Relaxed surfaces of Cd3Pd2 (P2/m)

Miller indices refer to the conventional cell with roughly a = 7.8 Å, b = 3.1 Å, c = 7.2 Å, beta = 95.9°. A slab's termination, or an adsorbate's site, needn't be the most stable one. Unless it was free, the lattice is the bulk crystal's, which may come from another functional.

A (21-1) slab (18 Cd and 12 Pd atoms), relaxed in RPBE:
30
Lattice="8.1136 0 0 -3.3259 9.7414 0 0 0 19.5335" pbc="T T F"
Cd 8.066 0.007 6.921
Cd -0.329 3.118 7.013
Cd 5.061 1.065 7.107
Cd 2.337 4.834 7.325
Pd 5.067 3.894 7.424
Cd 5.058 6.73 7.364
Pd 2.205 1.824 7.461
Pd -0.328 5.905 7.507
Cd -0.384 8.716 7.469
Pd 2.423 7.924 7.599
Cd 3.893 2.694 9.612
Pd 1.037 3.467 9.68
Cd 6.519 4.644 9.658
Pd 3.817 5.548 9.691
Cd 6.87 1.647 9.767
Cd 1.151 6.517 9.767
Pd -1.516 7.486 9.843
Cd 1.734 0.599 9.921
Cd 3.896 8.391 9.875
Pd 1.264 9.567 9.854
Pd -0.122 5.111 11.934
Pd 2.629 7.13 12.026
Pd 3.421 1.469 12.073
Cd 2.685 4.318 12.065
Pd -2.766 9.14 12.109
Cd 5.356 6.305 12.169
Cd -0.036 8.2 12.208
Cd 0.566 2.228 12.426
Cd 5.956 0.176 12.521
Cd 5.675 3.286 12.612

A (21-1) slab with H added as an adsorbate (18 Cd, 1 H and 12 Pd atoms), relaxed in RPBE with the first 17 atoms held:
31
Lattice="8.1136 0 0 -3.3259 9.7414 0 0 0 19.5335" pbc="T T F"
Cd 8.066 0.007 5.671
Cd -0.329 3.118 5.763
Cd 5.061 1.065 5.857
Cd 2.337 4.834 6.075
Cd 5.058 6.73 6.114
Pd 2.205 1.824 6.211
Pd 5.067 3.894 6.174
Cd -0.384 8.716 6.219
Pd -0.328 5.905 6.257
Pd 2.423 7.924 6.349
Cd 3.893 2.694 8.362
Pd 1.037 3.467 8.43
Cd 6.519 4.644 8.408
Pd 3.817 5.548 8.441
Cd 6.87 1.647 8.517
Cd 1.151 6.517 8.517
Pd -1.516 7.486 8.593
Pd 1.246 9.567 8.6
Cd 1.713 0.601 8.669
Cd 3.838 8.355 8.688
Pd -0.05 5.227 10.748
Pd 3.409 1.47 10.822
Cd 2.725 4.262 10.819
Cd 5.311 6.323 10.908
Pd 2.473 7.039 10.899
Pd -2.797 9.164 10.863
Cd -0.098 8.282 10.956
Cd 0.557 2.25 11.197
Cd 5.929 0.158 11.276
Cd 5.685 3.3 11.396
H 1.098 6.264 11.704

A (21-1) slab with H added as an adsorbate (18 Cd, 1 H and 12 Pd atoms), relaxed in RPBE with the first 17 atoms held:
31
Lattice="8.1136 0 0 -3.3259 9.7414 0 0 0 19.5335" pbc="T T F"
Cd 8.066 0.007 5.671
Cd -0.329 3.118 5.763
Cd 5.061 1.065 5.857
Cd 2.337 4.834 6.075
Cd 5.058 6.73 6.114
Pd 2.205 1.824 6.211
Pd 5.067 3.894 6.174
Cd -0.384 8.716 6.219
Pd -0.328 5.905 6.257
Pd 2.423 7.924 6.349
Cd 3.893 2.694 8.362
Pd 1.037 3.467 8.43
Cd 6.519 4.644 8.408
Pd 3.817 5.548 8.441
Cd 6.87 1.647 8.517
Cd 1.151 6.517 8.517
Pd -1.516 7.486 8.593
Cd 3.916 8.384 8.625
Pd 1.307 9.563 8.623
Cd 1.771 0.592 8.668
Pd -0.108 5.047 10.693
Pd 3.52 1.471 10.828
Cd 2.746 4.31 10.822
Pd 2.631 7.089 10.758
Cd 5.38 6.321 10.924
Pd -2.758 9.191 10.894
Cd -0.029 8.181 10.952
Cd 0.687 2.286 11.195
Cd 5.926 0.091 11.317
Cd 5.717 3.282 11.368
H 0.022 0.458 12.112

A (100) slab (6 Cd and 4 Pd atoms), relaxed in RPBE with the first 4 atoms held:
10
Lattice="3.1761 0 0 0 7.4661 0 0 0 21.5419" pbc="T T F"
Cd 1.588 0.363 9.829
Pd 0 5.477 10.332
Cd 1.588 3.277 11.214
Pd 0 1.077 12.097
Cd 0 0.295 7.101
Cd 1.588 4.806 8.05
Pd 0 2.586 8.935
Cd 1.588 6.283 12.769
Pd 0 4.052 13.364
Cd 1.588 1.943 14.304

A (100) slab (6 Cd and 4 Pd atoms), relaxed in RPBE with the first 5 atoms held:
10
Lattice="3.1761 0 0 0 7.4661 0 0 0 21.5419" pbc="T T F"
Cd 0 0.295 5.851
Cd 1.588 4.806 6.8
Pd 0 2.586 7.685
Cd 1.588 0.363 8.579
Pd 0 5.477 9.082
Cd 1.588 3.212 9.915
Pd 0 0.923 10.913
Cd 1.588 6.127 11.553
Pd 0 3.877 12.104
Cd 1.588 1.801 13.099

A (100) slab (6 Cd and 4 Pd atoms), relaxed in RPBE with the first 5 atoms held:
10
Lattice="3.1761 0 0 0 7.4661 0 0 0 21.5419" pbc="T T F"
Cd 1.588 1.943 5.988
Pd 0 4.052 6.928
Cd 1.588 6.283 7.523
Pd 0 1.077 8.195
Cd 1.588 3.277 9.078
Pd 0 5.563 9.835
Cd 1.588 0.395 10.49
Pd 0 2.624 11.361
Cd 1.588 4.872 12.138
Cd 0 0.357 13.22

A (100) slab with H added as an adsorbate (12 Cd, 1 H and 8 Pd atoms), relaxed in RPBE with the first 10 atoms held:
21
Lattice="6.3523 0 0 0 7.4661 0 0 0 21.5419" pbc="T T F"
Cd 1.588 1.943 5.988
Cd 4.764 1.943 5.988
Pd 0 4.052 6.928
Pd 3.176 4.052 6.928
Cd 1.588 6.283 7.523
Cd 4.764 6.283 7.523
Pd 0 1.077 8.195
Pd 3.176 1.077 8.195
Cd 1.588 3.277 9.078
Cd 4.764 3.277 9.078
Pd 3.187 5.573 9.803
Pd 6.341 5.573 9.803
Cd 1.588 0.379 10.451
Cd 4.764 0.424 10.502
Pd 0.045 2.597 11.454
Pd 3.131 2.597 11.454
Cd 4.764 4.853 12.121
Cd 1.588 4.997 12.102
H 1.588 2.601 12.321
Cd 3.198 0.116 13.232
Cd 6.33 0.116 13.232

A (100) slab with H added as an adsorbate (12 Cd, 1 H and 8 Pd atoms), relaxed in RPBE with the first 10 atoms held:
21
Lattice="6.3523 0 0 0 7.4661 0 0 0 21.5419" pbc="T T F"
Cd 0 0.295 5.851
Cd 3.176 0.295 5.851
Cd 1.588 4.806 6.8
Cd 4.764 4.806 6.8
Pd 0 2.586 7.685
Pd 3.176 2.586 7.685
Cd 1.588 0.363 8.579
Cd 4.764 0.363 8.579
Pd 0 5.477 9.082
Pd 3.176 5.477 9.082
Cd 1.587 3.184 9.93
Cd 4.766 3.205 9.973
Pd 6.332 0.849 10.88
Pd 3.198 0.852 10.88
Cd 1.589 6.089 11.526
Cd 4.764 6.024 11.568
Pd 0.069 3.804 12.239
Pd 3.111 3.797 12.229
H 1.592 4.3 13.03
Cd 1.588 1.546 13.073
Cd 4.766 1.677 13.1
